Relaxed structures: amorphous Si50B40P10 oxide

A learned potential made each cell by melting and quenching, and DFT then relaxed it at 0 K.

A cell of the glass, with its volume free (B14O65P4Si17), relaxed in r2SCAN+rVV10:
100
Lattice="11.1209 0 0 0 11.1209 0 0 0 11.1209" pbc="T T T"
Si 9.579 5.644 0.065
O 8.49 6.891 0.084
O 5.227 5.749 0.246
O 7.539 9.112 0.261
O 6.104 0.227 0.458
O 3.58 1.068 0.616
O 8.666 0.537 0.661
O 10.977 1.041 0.932
Si 7.443 10.61 0.935
B 9.918 0.207 1.1
O 3.921 7.863 1.088
O 1.787 9.478 1.138
O 6.06 3.473 1.328
Si 4.81 0.4 1.445
O 10.178 5.5 1.541
O 10.045 10.093 1.645
O 4.544 10.062 2.04
B 4.191 8.678 2.211
B 1.786 8.868 2.337
O 5.283 1.518 2.539
B 5.99 2.691 2.464
O 7.359 10.356 2.55
B 9.911 5.289 2.867
O 0.623 8.508 2.956
O 5.212 7.914 3.065
O 2.945 8.674 3.068
Si 10.534 9.559 3.07
O 8.917 4.41 3.199
O 6.723 3.039 3.575
O 9.225 8.831 3.705
O 10.657 5.976 3.776
Si 7.918 9.762 3.92
O 11.005 10.857 3.901
Si 7.807 3.973 4.279
P 5.418 8.252 4.526
O 2.378 10.501 4.627
O 3.963 3.504 4.7
O 6.823 8.828 4.702
B 2.935 9.204 4.674
O 7.151 5.407 4.809
O 4.376 9.23 5.011
O 8.267 10.897 5.01
B 10.697 6.104 5.145
Si 0.893 10.816 5.193
O 2.268 8.174 5.357
O 5.419 7.006 5.462
O 8.442 3.236 5.582
B 4.025 2.833 5.711
O 0.15 7.173 5.723
B 0.957 8.263 5.709
O 0.624 1.124 5.882
O 10.103 5.18 5.956
O 0.41 9.501 6.031
P 6.476 5.963 6.099
Si 8.34 10.584 6.591
Si 9.471 3.895 6.67
B 0.609 2.065 6.848
O 4.08 2.074 6.786
O 7.57 6.858 6.757
O 8.87 9.075 6.899
O 5.808 5.015 6.967
O 10.706 2.929 7.067
O 6.835 10.672 7.212
O 9.248 0.571 7.337
O 2.836 11.032 7.365
P 3.031 1.304 7.721
O 1.742 2.223 7.659
Si 8.6 7.714 7.707
O 8.627 4.349 7.998
O 9.929 6.916 8.085
O 1.159 6.538 8.526
B 6.76 10.549 8.578
Si 8.96 0.898 8.913
B 10.961 6.521 8.897
O 3.636 1.584 9.111
O 7.798 8.026 9.119
O 5.604 10.178 9.115
O 8.062 2.187 9.184
O 7.894 10.833 9.345
Si 7.979 3.768 9.391
O 10.413 1.18 9.535
B 1.98 7.079 9.503
O 6.45 4.063 9.825
B 4.796 9.335 9.78
O 5.114 8.01 9.908
O 1.621 8.336 9.887
O 3.037 6.433 10.073
O 10.747 6.023 10.157
O 1.329 10.923 10.178
O 9.857 8.884 10.311
O 3.673 9.876 10.33
P 8.533 8.293 10.499
Si 0.52 1.124 10.58
Si 3.2 2.146 10.597
O 1.585 2.351 10.579
O 8.865 4.304 10.647
Si 2.122 9.627 10.683
O 4.016 3.507 10.791
Si 4.323 7.001 10.921
Si 5.461 4.175 11.11

A cell of the glass, with its volume free (B15O66P3Si18), relaxed in r2SCAN+rVV10:
102
Lattice="11.2306 0 0 0 11.2306 0 0 0 11.2306" pbc="T T T"
O 4.84 4.33 0.134
O 7.008 10.532 0.068
O 10.428 9.963 0.168
O 3.391 2.511 0.425
O 0.532 3.06 0.381
O 7.901 2.156 0.467
Si 5.706 5.619 0.568
B 3.529 1.125 0.744
Si 5.517 10.456 0.726
O 4.902 0.701 0.85
B 3.822 3.708 0.812
B 3.462 7.268 0.85
O 4.747 6.841 1.035
B 8.894 2.409 1.126
B 0.065 2.818 1.621
O 2.859 7.987 1.844
Si 10.669 9.731 1.75
O 9.941 2.655 1.872
O 3.283 4.431 1.927
O 6.646 5.299 1.856
O 2.965 0.975 2.206
O 5.673 9.708 2.154
O 1.013 9.936 2.157
O 10.296 8.262 2.366
O 9.721 10.816 2.552
O 0.94 2.75 2.665
Si 1.98 8.828 2.885
B 8.514 10.694 3.18
Si 6.382 5.862 3.343
O 6.378 7.445 3.394
Si 6.382 9.036 3.426
O 7.938 9.494 3.446
P 3.429 1.465 3.531
Si 3.714 4.362 3.473
O 7.834 0.602 3.582
O 4.223 2.782 3.604
B 10.846 7.85 3.583
O 0.986 7.839 3.715
B 0.922 2.11 3.858
O 4.971 5.273 3.875
O 2.959 9.533 3.957
O 4.365 0.493 4.229
O 8.374 3.054 4.248
O 7.58 5.356 4.298
O 2.141 1.654 4.399
O 11.046 1.877 4.558
O 2.584 4.623 4.606
O 10.068 7.531 4.638
O 5.532 9.485 4.745
Si 7.972 1.576 4.831
Si 4.101 10.211 4.854
P 8.414 4.359 5.122
O 9.749 4.812 5.469
O 6.669 1.875 5.752
O 9.069 1.048 5.902
Si 10.669 1.225 5.994
Si 2.499 4.951 6.205
O 8.111 7.213 6.245
Si 9.665 7.621 6.2
O 0.174 11.044 6.199
O 3.634 10.499 6.34
O 7.512 4.029 6.399
O 1.667 6.27 6.497
O 5.877 6.82 6.628
B 6.921 2.81 6.748
O 4.033 5.232 6.749
O 9.718 9.181 6.69
O 1.97 3.694 7.03
B 7.165 6.926 7.133
O 11.082 2.187 7.209
O 1.061 8.794 7.185
O 10.577 6.849 7.299
Si 11.079 9.863 7.259
P 4.619 6.466 7.501
Si 3.558 0.215 7.643
O 2.259 1.166 7.584
Si 0.916 7.217 7.572
O 4.843 1.19 7.741
O 3.721 7.587 7.745
Si 1.329 2.452 7.827
O 6.716 2.536 8.051
B 5.999 1.403 8.429
O 7.416 6.737 8.468
O 5.229 5.849 8.815
O 10.903 10.399 8.773
O 3.494 10.458 8.873
O 1.301 6.995 9.127
B 6.482 6.207 9.311
O 6.399 0.569 9.411
O 1.142 2.766 9.392
O 8.69 0.026 9.79
B 2.022 7.643 10.1
Si 10.241 10.98 10.129
B 7.39 0.029 10.196
O 1.964 9.003 10.31
Si 3.118 10.15 10.396
O 10.945 1.155 10.508
B 0.474 2.292 10.475
O 6.733 6.045 10.619
O 2.793 6.885 10.944
O 4.468 9.541 11.096
O 2.683 0.27 11.164

A cell of the glass, with its volume free (B15O66P3Si18), relaxed in r2SCAN+rVV10:
102
Lattice="11.1864 0 0 0 11.1864 0 0 0 11.1864" pbc="T T T"
Si 3.138 4.203 0.1
O 4.376 3.15 0.175
Si 0.275 7.884 0.156
O 8.946 1.464 0.326
P 4.824 1.651 0.276
O 6.358 1.78 0.296
O 9.885 5.457 0.328
O 3.78 5.633 0.597
O 1.37 8.924 0.65
O 3.605 8.048 0.813
B 9.346 6.559 0.93
O 10.078 7.781 0.976
B 2.69 9.039 1.001
O 1.923 1.329 1.112
O 1.956 3.723 1.123
Si 7.662 1.551 1.264
B 1.371 2.535 1.487
O 8.143 6.482 1.519
O 3.123 10.134 1.638
O 4.427 1.233 1.771
O 7.408 9.026 1.854
Si 2.973 0.501 2.008
O 7.433 0.188 2.08
O 0.278 2.492 2.293
O 7.656 2.804 2.296
Si 7.363 7.518 2.47
B 7.861 10.16 2.483
O 5.829 6.994 2.685
B 4.978 7.756 3.407
O 2.547 0.531 3.552
O 8.87 4.776 3.624
O 10.552 6.493 3.614
O 3.676 7.38 3.637
O 8.714 10.079 3.573
Si 8.24 3.263 3.724
Si 11.04 2.731 3.832
B 10.168 5.187 3.778
O 8.045 7.581 3.949
O 5.447 8.961 3.917
O 9.504 2.284 4.079
O 11.162 4.318 4.109
O 1.487 8.054 4.211
B 2.825 8.243 4.289
Si 8.749 8.861 4.64
Si 0.145 7.354 4.75
B 4.641 9.765 4.676
O 0.846 2.027 4.863
O 7.102 3.24 4.881
O 3.345 9.352 4.926
Si 1.92 0.845 5.002
O 10.256 8.512 5.15
O 5.121 10.935 5.16
O 1.109 10.787 5.664
O 7.89 9.282 5.938
O 3.112 1.335 5.959
O 0.525 6.362 5.969
Si 4.529 0.69 6.374
Si 6.838 2.852 6.437
O 5.558 1.891 6.625
O 9.965 0.104 6.886
O 8.148 2.028 6.885
Si 0.278 10.698 7.031
O 2.809 6.648 7.236
Si 1.305 6.033 7.345
O 6.653 4.16 7.354
Si 7.635 9.08 7.49
O 0.404 9.181 7.601
O 4.243 10.835 7.591
Si 9.204 1.268 7.778
O 1.235 4.533 7.867
O 7.353 7.535 7.879
O 4.559 8.488 7.859
B 5.046 9.765 7.85
O 6.396 9.997 7.956
O 10.496 2.251 8.142
O 5.156 5.841 8.06
O 1.032 0.428 8.176
B 6.367 5.203 8.178
Si 4.054 6.999 8.206
O 8.951 9.443 8.361
O 0.51 6.967 8.455
B 0.231 8.255 8.541
P 0.375 1.553 9.04
O 7.296 5.619 9.132
B 7.643 6.933 9.09
O 8.631 0.825 9.2
B 1.369 4.06 9.239
O 1.47 2.533 9.325
O 3.45 7.091 9.742
O 2.613 4.484 9.814
O 10.858 8.591 9.865
Si 9.159 9.071 9.912
O 0.18 4.372 10.033
O 8.37 7.638 10.065
O 10.868 0.876 10.215
B 9.326 0.602 10.453
O 4.272 0.747 10.462
B 11.102 5.367 10.86
O 5.68 7.124 10.909
O 9.164 10.34 10.854
O 0.841 6.415 11.086
P 4.244 6.952 11.093
